Relaxed structures: Ama2 Sr2SnS4(010) on F-43m GaAs(110)

1 cell of Sr2SnS4(010) on 3 of GaAs(110), with [001] along [1-1-2]; the film is strained by −2.1% and −4.9% in the plane and +3.2% along its normal. The learned potential PET-MAD placed the film on the substrate, for up to three pairs of terminations. DFT then relaxed up to 6 Å on each side of the interface, with the rest of the substrate held and the rest of the film rigid, and the same atoms of each slab alone.

The interface (36 As, 36 Ga, 32 S, 8 Sn and 16 Sr atoms), relaxed in r2SCAN+rVV10:
128
Lattice="3.9949 5.6497 0 -7.9899 5.6497 0 0 0 57.6" pbc="T T F"
As -0.008 1.229 6.745
As -4.003 6.878 6.745
As -0.008 6.878 6.745
Ga -2.005 2.421 7.415
Ga -6 8.071 7.415
Ga -2.005 8.071 7.415
Ga -0.001 0.015 8.899
Ga -3.996 5.665 8.899
Ga -0.001 5.665 8.899
As -5.995 4.246 8.999
As -2 4.246 8.999
As 1.995 4.246 8.999
As -0.001 1.387 10.965
Ga -1.998 2.811 10.996
As -3.996 7.037 10.965
As -0.001 7.037 10.965
Ga -5.993 8.46 10.996
Ga -1.998 8.46 10.996
Ga 0 0 12.978
As -5.992 4.237 12.978
As -1.998 4.237 12.978
As 1.998 4.237 12.978
Ga -3.995 5.65 12.978
Ga 0 5.65 12.978
As 0 1.412 14.975
Ga -1.998 2.825 14.975
Ga 1.998 2.825 14.975
As -3.995 7.062 14.975
As 0 7.062 14.975
Ga -1.998 8.475 14.975
Ga 0 0 16.973
As -5.992 4.237 16.973
As -1.998 4.237 16.973
As 1.998 4.237 16.973
Ga -3.995 5.65 16.973
Ga 0 5.65 16.973
As 0 1.412 18.97
Ga -1.998 2.825 18.97
Ga 1.998 2.825 18.97
As -3.995 7.062 18.97
As 0 7.062 18.97
Ga -1.998 8.475 18.97
Ga 0 0 20.968
As -5.992 4.237 20.968
As -1.998 4.237 20.968
As 1.998 4.237 20.968
Ga -3.995 5.65 20.968
Ga 0 5.65 20.968
As 0 1.412 22.965
Ga -1.998 2.825 22.965
Ga 1.998 2.825 22.965
As -3.995 7.062 22.965
As 0 7.062 22.965
Ga -1.998 8.475 22.965
As 1.986 4.241 24.948
Ga -3.98 11.268 24.933
As -5.976 4.229 24.986
As -2.012 4.218 24.961
Ga -3.988 5.671 24.983
Ga -0.03 5.654 24.957
As 0.019 1.376 26.909
Ga -1.957 2.787 26.944
Ga 1.983 2.843 26.945
As -3.98 7.097 27.012
As -0.037 7.113 26.954
Ga -2.019 8.576 27.073
Ga -0.13 5.284 28.515
Ga -3.838 5.338 28.728
Ga 3.878 5.537 28.837
As 1.917 4.154 29.001
As -1.983 3.895 29.078
As -2.012 9.874 29.189
Sr -5.737 7.248 30.605
S -0.599 1.419 30.693
S -3.054 6.461 30.84
Sr -1.575 8.526 32.092
S 0.049 5.887 32.371
Sn 2.424 5.775 32.465
S -4.915 9.134 32.697
S -5.99 5.63 33.12
Sn -3.609 5.612 33.092
S -2.859 3.391 33.205
Sr 0.157 3.228 33.422
S -0.935 0.981 34.641
S -2.651 7.054 34.731
Sr 0.298 7.059 35.44
Sr -3.76 9.791 35.459
S 1.286 4.276 36.091
S -5.018 3.829 36.232
Sr -3.61 5.853 37.491
S -2.031 2.965 37.838
Sn 0.351 2.953 37.82
S -6.846 6.357 37.842
S -0.856 6.356 38.385
S -4.027 8.616 38.388
Sn -1.646 8.601 38.407
Sr 2.384 5.851 38.732
S 0.975 3.83 39.996
S -4.706 4.277 40.134
Sr -1.767 4.194 40.776
Sr -5.761 7.017 40.78
S -0.711 1.451 41.421
S -3.02 6.654 41.562
Sr -1.613 8.678 42.821
Sn 2.349 5.778 43.15
S -0.034 5.79 43.168
S -4.848 9.182 43.171
S -2.853 3.531 43.714
S -6.025 5.792 43.717
Sn -3.643 5.776 43.737
Sr 0.386 3.026 44.061
S -1.023 1.005 45.326
S -2.709 7.102 45.464
Sr 0.227 6.979 46.109
Sr -3.669 9.882 46.062
S 1.298 4.25 46.822
S -4.876 3.84 46.859
Sr -3.832 6.111 48.119
S -6.844 6.254 48.21
Sn 0.417 2.801 48.518
S -1.98 2.731 48.551
S -0.921 6.466 49.079
S -3.906 8.775 49.06
Sn -1.524 8.815 49.102
Sr 2.447 5.549 49.301
S -4.586 4.61 50.724
S 0.956 3.523 50.772
Sr -1.75 4.392 50.876

The strained slab of Ama2 Sr2SnS4(010) alone (32 S, 8 Sn and 16 Sr atoms), relaxed in r2SCAN+rVV10:
56
Lattice="3.9949 5.6497 0 -7.9899 5.6497 0 0 0 33.6" pbc="T T F"
Sr -5.757 7.209 6.703
S -3.046 6.345 6.802
S -0.603 1.775 6.851
Sr -1.556 8.37 8.276
S 0.081 5.94 8.512
Sn 2.462 5.982 8.476
S -4.923 9.283 8.5
S -5.982 5.556 9.03
Sn -3.584 5.621 9.056
S -2.865 3.421 9.365
Sr 0.151 3.279 9.458
S -0.884 1.004 10.718
S -2.699 7.066 10.755
Sr 0.325 7.058 11.512
Sr -3.783 9.787 11.462
S 1.275 4.273 12.113
S -5.029 3.827 12.254
Sr -3.622 5.851 13.512
Sn 0.34 2.95 13.841
S -2.043 2.962 13.859
S -6.857 6.355 13.863
S -0.867 6.353 14.406
S -4.039 8.614 14.409
Sn -1.657 8.599 14.428
Sr 2.372 5.848 14.753
S 0.963 3.828 16.018
S -4.718 4.274 16.156
Sr -1.778 4.191 16.798
Sr -5.772 7.014 16.801
S -0.722 1.448 17.442
S -3.032 6.651 17.583
Sr -1.624 8.676 18.842
S -0.045 5.787 19.189
Sn 2.337 5.775 19.171
S -4.86 9.18 19.192
S -2.865 3.528 19.735
S -6.036 5.789 19.738
Sn -3.655 5.774 19.758
Sr 0.375 3.023 20.083
S -1.034 1.003 21.347
S -2.72 7.099 21.485
Sr 0.216 6.976 22.13
Sr -3.68 9.879 22.084
S 1.287 4.247 22.843
S -4.888 3.837 22.88
Sr -3.844 6.108 24.141
S -6.856 6.251 24.231
Sn 0.405 2.798 24.539
S -1.991 2.728 24.573
S -0.933 6.463 25.1
S -3.917 8.773 25.081
Sn -1.536 8.812 25.123
Sr 2.436 5.546 25.323
S -4.598 4.607 26.746
S 0.945 3.521 26.793
Sr -1.762 4.389 26.897
